Relaxed structures: bilayer AlSe

The layers stand free in vacuum.

One layer alone (2 Al and 2 Se atoms), relaxed in r2SCAN+rVV10:
4
Lattice="3.744 0 0 -1.872 3.2424 0 0 0 29.16" pbc="T T F"
Se 0 2.162 16.265
Al 1.872 1.081 17.412
Al 1.872 1.081 19.991
Se 0 2.162 21.137
